Relaxed point defects in VScO3 (Ibca)

Each is one defect in a periodic cell, named by the atoms that it adds and removes. Nearby atoms may have rearranged, and its site needn't be the most stable one. Unless it was free, the lattice is the bulk crystal's, which may come from another functional.

One O vacancy (O71Sc24V24, net moment 50 μB), relaxed in r2SCAN:
119
Lattice="-9.5702 0 0 0 -9.7108 0 14.3553 14.5663 14.3066" pbc="T T T"
Sc -2.389 -9.377 0.005
Sc -7.165 -0.31 0.02
Sc -4.785 -7.274 0.358
Sc 0.002 -2.404 0.354
O -6.257 -8.528 1.069
O -3.236 -6.036 1.099
O -8.068 -3.649 1.074
O -1.51 -1.176 1.098
O -0.981 -8.281 1.169
O 1.017 -6.266 1.205
O -3.786 -3.417 1.158
O -5.786 -1.444 1.164
O -5.868 -5.848 1.463
O -1.159 -3.778 1.555
O 1.152 -1.058 1.567
O -3.626 1.072 1.552
V 0.282 -4.845 2.315
V -2.39 -7.282 2.374
V -7.154 -7.233 2.407
V -4.456 -4.863 2.382
V -2.392 -2.424 2.383
V 2.394 -2.442 2.386
V -5.097 0.001 2.379
V -0.308 0.005 2.393
O -5.933 -3.79 3.232
O -3.636 -1.075 3.223
O -1.089 -5.956 3.253
O 1.098 1.096 3.296
O 0.996 -3.546 3.633
O -0.979 -1.445 3.618
O -5.753 1.399 3.613
O -3.769 3.422 3.609
O -3.259 -3.671 3.684
O 3.262 -1.191 3.68
O -1.56 1.16 3.685
Sc -4.78 -2.423 4.392
Sc -0.099 2.324 4.449
Sc 2.44 -4.489 4.809
Sc -2.405 -0.359 4.783
Sc 2.385 0.333 4.761
Sc -2.384 4.526 4.769
Sc 0.002 -2.446 5.131
Sc 4.782 2.415 5.115
O 3.214 3.648 5.809
O -1.512 -3.679 5.873
O 3.791 -3.427 5.929
O 5.767 -1.439 5.934
O 1.508 -1.19 5.864
O -3.273 1.174 5.869
O -1.004 3.423 5.948
O 0.981 1.42 5.959
O -1.148 -1.085 6.328
O 3.632 1.072 6.326
O 5.915 3.782 6.312
O 1.155 5.924 6.335
V 0.307 -0.012 7.17
V 5.093 -0.001 7.156
V 2.378 2.412 7.161
V 7.165 2.424 7.163
V 4.469 4.85 7.16
V -0.318 4.85 7.164
V 2.387 7.293 7.165
V 7.174 7.275 7.16
O 3.632 -1.067 7.993
O -1.156 1.067 7.989
O 1.143 3.782 7.992
O 5.925 5.915 7.987
O 5.768 1.424 8.383
O 3.788 3.43 8.366
O 8.047 3.67 8.45
O 3.269 6.04 8.444
O -0.995 6.281 8.385
O 0.995 8.281 8.387
O 6.295 8.523 8.444
O 1.508 1.183 8.461
Sc -0.007 2.429 9.184
Sc 4.782 7.283 9.182
Sc 7.172 0.327 9.543
Sc 2.389 4.529 9.542
Sc 7.177 5.185 9.546
Sc 2.394 9.386 9.551
Sc 4.784 2.431 9.904
Sc 9.571 7.281 9.907
O 3.273 1.19 10.636
O 6.297 3.674 10.635
O 1.52 6.042 10.634
O 8.055 8.528 10.622
O 8.572 1.43 10.695
O 10.56 3.433 10.699
O 5.776 6.285 10.696
O 3.799 8.29 10.7
O 3.638 3.793 11.085
O 8.423 5.927 11.091
O 10.721 8.642 11.092
O 5.933 10.787 11.093
V 7.181 2.438 11.927
V 11.962 2.434 11.925
V 5.102 4.863 11.928
V 9.887 4.862 11.931
V 2.4 7.286 11.928
V 7.178 7.289 11.924
V 4.474 9.715 11.931
V 9.256 9.712 11.917
O 8.426 3.795 12.761
O 3.649 5.934 12.766
O 5.933 8.647 12.771
O 10.717 10.784 12.75
O 10.576 6.287 13.144
O 8.577 8.281 13.12
O 6.302 6.05 13.216
O 12.851 8.53 13.218
O 8.062 10.903 13.206
O 3.792 11.145 13.153
O 5.78 13.154 13.152
O 11.089 13.386 13.216
Sc 9.571 12.143 13.949
Sc 4.797 7.286 13.96
Sc 7.2 9.4 14.304
Sc 11.955 10.046 14.297
